Relaxed structures from a DFT study of ClF3 adsorbed on bare Co(0001)

They can include metastable forms and reference structures, such as a clean host or a free molecule. Learned potentials proposed many of the starting structures, and made any amorphous part.

A slab (ClCo64F3, net moment 117.2 μB), relaxed in r2SCAN+rVV10 with the first 32 atoms held:
68
Lattice="9.8533 0 0 -4.9267 8.5332 0 0 0 27" pbc="T T F"
Co 0 1.422 5
Co 2.463 1.422 5
Co 4.927 1.422 5
Co 7.39 1.422 5
Co -1.232 3.555 5
Co 1.232 3.555 5
Co 3.695 3.555 5
Co 6.158 3.555 5
Co -2.463 5.689 5
Co 0 5.689 5
Co 2.463 5.689 5
Co 4.927 5.689 5
Co -3.695 7.822 5
Co -1.232 7.822 5
Co 1.232 7.822 5
Co 3.695 7.822 5
Co 1.232 0.711 7.001
Co 3.695 0.711 7.001
Co 6.158 0.711 7.001
Co 8.622 0.711 7.001
Co 0 2.844 7.001
Co 2.463 2.844 7.001
Co 4.927 2.844 7.001
Co 7.39 2.844 7.001
Co -1.232 4.978 7.001
Co 1.232 4.978 7.001
Co 3.695 4.978 7.001
Co 6.158 4.978 7.001
Co -2.463 7.111 7.001
Co 0 7.111 7.001
Co 2.463 7.111 7.001
Co 4.927 7.111 7.001
Co 2.411 1.446 9.048
Co 4.875 1.437 9.017
Co 7.365 1.44 9.033
Co -1.269 3.588 9.007
Co 6.121 3.585 9.011
Co 4.878 5.723 8.996
Co 1.185 7.839 9.002
Co -0.02 1.426 9.068
Co 1.203 3.57 9.07
Co 3.663 3.572 9.096
Co -2.485 5.729 9.091
Co -0.022 5.695 9.069
Co 2.435 5.706 9.07
Co -1.277 7.833 9.1
Co 3.672 7.848 9.057
Co -3.705 7.835 9.16
Co 6.124 0.719 10.922
Co 4.963 2.845 10.94
Co -0.084 2.882 10.916
Co 7.362 2.875 10.944
Co 6.093 5.025 10.926
Co 2.402 7.151 10.91
Co 3.665 0.772 10.957
Co 8.57 0.757 11.043
Co -1.283 4.971 11.046
Co 1.241 4.962 11.042
Co 0.009 7.111 10.99
Co 2.425 2.867 11.09
Co 3.694 4.994 11.062
Co 4.899 7.079 11.056
Co 1.145 0.742 11.173
Co -2.474 7.118 11.361
F 2.46 4.297 12.529
F -1.024 6.288 12.546
F 4.637 8.42 12.525
Cl 2.609 0.428 12.955

A slab (ClCo64F3, net moment 116.8 μB), relaxed in r2SCAN+rVV10 with the first 32 atoms held:
68
Lattice="9.8533 0 0 -4.9267 8.5332 0 0 0 27" pbc="T T F"
Co 0 1.422 5
Co 2.463 1.422 5
Co 4.927 1.422 5
Co 7.39 1.422 5
Co -1.232 3.555 5
Co 1.232 3.555 5
Co 3.695 3.555 5
Co 6.158 3.555 5
Co -2.463 5.689 5
Co 0 5.689 5
Co 2.463 5.689 5
Co 4.927 5.689 5
Co -3.695 7.822 5
Co -1.232 7.822 5
Co 1.232 7.822 5
Co 3.695 7.822 5
Co 1.232 0.711 7.001
Co 3.695 0.711 7.001
Co 6.158 0.711 7.001
Co 8.622 0.711 7.001
Co 0 2.844 7.001
Co 2.463 2.844 7.001
Co 4.927 2.844 7.001
Co 7.39 2.844 7.001
Co -1.232 4.978 7.001
Co 1.232 4.978 7.001
Co 3.695 4.978 7.001
Co 6.158 4.978 7.001
Co -2.463 7.111 7.001
Co 0 7.111 7.001
Co 2.463 7.111 7.001
Co 4.927 7.111 7.001
Co 4.891 1.427 9.028
Co 7.372 1.437 9.038
Co -1.242 3.563 9.049
Co 3.657 3.562 9.034
Co 6.132 3.585 9.02
Co -0.021 5.701 9.029
Co 2.429 5.702 9.034
Co 1.2 7.848 9.023
Co 3.691 7.845 9.027
Co -0.012 1.443 9.102
Co 2.42 1.441 9.096
Co 1.197 3.566 9.104
Co -2.497 5.719 9.085
Co 4.903 5.705 9.063
Co -3.715 7.845 9.148
Co -1.278 7.829 9.08
Co 6.141 0.726 10.939
Co 4.921 2.858 10.929
Co 7.335 2.882 10.934
Co -1.257 5.002 10.935
Co 3.667 4.991 10.922
Co -0.002 7.106 10.94
Co 2.446 7.129 10.923
Co 3.701 0.736 10.999
Co 8.556 0.686 11.009
Co 2.515 2.882 11.041
Co 1.208 5.054 11.022
Co 4.864 7.082 11.027
Co 1.245 0.708 11.118
Co -0.091 2.897 11.122
Co 6.166 4.97 11.055
Co -2.454 7.117 11.265
F -0.164 1.383 12.468
F 1.307 3.651 12.451
F 5.933 6.301 12.532
Cl 2.693 0.213 12.962

A slab (ClCo64F3, net moment 106.1 μB), relaxed in rev-vdW-DF2 with the first 32 atoms held:
68
Lattice="9.8918 0 0 -4.9459 8.5665 0 0 0 27.1053" pbc="T T F"
Co 0 1.428 5.019
Co 2.473 1.428 5.019
Co 4.946 1.428 5.019
Co 7.419 1.428 5.019
Co -1.237 3.569 5.019
Co 1.237 3.569 5.019
Co 3.709 3.569 5.019
Co 6.182 3.569 5.019
Co -2.473 5.711 5.019
Co 0 5.711 5.019
Co 2.473 5.711 5.019
Co 4.946 5.711 5.019
Co -3.709 7.853 5.019
Co -1.237 7.853 5.019
Co 1.237 7.853 5.019
Co 3.709 7.853 5.019
Co 1.237 0.714 7.028
Co 3.709 0.714 7.028
Co 6.182 0.714 7.028
Co 8.656 0.714 7.028
Co 0 2.855 7.028
Co 2.473 2.855 7.028
Co 4.946 2.855 7.028
Co 7.419 2.855 7.028
Co -1.237 4.997 7.028
Co 1.237 4.997 7.028
Co 3.709 4.997 7.028
Co 6.182 4.997 7.028
Co -2.473 7.139 7.028
Co 0 7.139 7.028
Co 2.473 7.139 7.028
Co 4.946 7.139 7.028
Co 4.952 1.423 9.045
Co 7.425 1.423 9.041
Co 0.009 1.436 9.061
Co 2.473 1.429 9.05
Co -1.222 3.575 9.08
Co 1.24 3.575 9.092
Co 3.712 3.57 9.061
Co 6.189 3.577 9.056
Co -2.47 5.708 9.089
Co 0.011 5.704 9.093
Co 2.469 5.7 9.082
Co 4.953 5.719 9.092
Co -3.712 7.842 9.091
Co -1.231 7.839 9.056
Co 1.236 7.847 9.055
Co 3.73 7.841 9.073
Co 1.243 0.721 10.997
Co 3.738 0.723 10.964
Co 6.197 0.712 10.99
Co 8.631 0.728 10.979
Co -0.038 2.81 11.048
Co 2.52 2.826 11.02
Co 4.958 2.813 10.973
Co 7.424 2.84 10.983
Co 3.695 4.978 11.014
Co -2.45 7.159 11.021
Co 0.008 7.186 11.03
Co 2.477 7.171 10.973
Co 6.223 4.932 11.055
Co -1.295 4.985 11.053
Co 1.284 5.02 11.125
Co 4.915 7.172 11.158
F 1.265 3.414 12.491
F 4.908 5.477 12.505
F -0.099 5.792 12.492
Cl -3.501 8.036 12.887

A slab (ClCo64F3, net moment 107.7 μB), relaxed in vdW-DF2 with the first 32 atoms held:
68
Lattice="10.2031 0 0 -5.1016 8.8362 0 0 0 27.9585" pbc="T T F"
Co 0 1.472 5.178
Co 2.55 1.472 5.178
Co 5.102 1.472 5.178
Co 7.652 1.472 5.178
Co -1.276 3.681 5.178
Co 1.276 3.681 5.178
Co 3.826 3.681 5.178
Co 6.377 3.681 5.178
Co -2.55 5.891 5.178
Co 0 5.891 5.178
Co 2.55 5.891 5.178
Co 5.102 5.891 5.178
Co -3.826 8.1 5.178
Co -1.276 8.1 5.178
Co 1.276 8.1 5.178
Co 3.826 8.1 5.178
Co 1.276 0.736 7.249
Co 3.826 0.736 7.249
Co 6.377 0.736 7.249
Co 8.928 0.736 7.249
Co 0 2.945 7.249
Co 2.55 2.945 7.249
Co 5.102 2.945 7.249
Co 7.652 2.945 7.249
Co -1.276 5.155 7.249
Co 1.276 5.155 7.249
Co 3.826 5.155 7.249
Co 6.377 5.155 7.249
Co -2.55 7.363 7.249
Co 0 7.363 7.249
Co 2.55 7.363 7.249
Co 5.102 7.363 7.249
Co 2.553 1.472 9.339
Co 5.116 1.466 9.323
Co 7.666 1.467 9.32
Co 3.834 3.681 9.348
Co 6.389 3.69 9.341
Co -1.265 8.077 9.346
Co 1.28 8.091 9.338
Co 0.019 1.479 9.352
Co -1.251 3.687 9.37
Co 1.285 3.688 9.387
Co -2.541 5.888 9.389
Co 0.02 5.88 9.389
Co 2.552 5.877 9.373
Co 5.117 5.898 9.384
Co -3.824 8.085 9.39
Co 3.858 8.084 9.362
Co 1.289 0.743 11.349
Co 3.867 0.75 11.294
Co 6.4 0.735 11.329
Co 8.899 0.754 11.315
Co 5.12 2.893 11.309
Co 7.658 2.926 11.32
Co 2.557 7.404 11.312
Co -0.056 2.882 11.402
Co 2.625 2.902 11.368
Co -1.35 5.132 11.41
Co 3.803 5.125 11.359
Co 6.436 5.069 11.408
Co -2.517 7.388 11.377
Co 0.013 7.436 11.38
Co 1.347 5.193 11.48
Co 5.057 7.417 11.513
F 1.301 3.513 12.841
F -0.099 5.971 12.848
F 5.074 5.679 12.853
Cl -3.583 8.316 13.342

The free adsorbate (ClF3), relaxed in rev-vdW-DF2:
4
ClF3
Cl 0.409 -0.119 -0.043
F 0.823 0.971 1.242
F -1.157 0.336 0.123
F -0.076 -1.188 -1.322

The free adsorbate (ClF3), relaxed in vdW-DF2:
4
ClF3
Cl 0.407 -0.119 -0.043
F 0.858 0.994 1.275
F -1.199 0.349 0.127
F -0.066 -1.224 -1.36
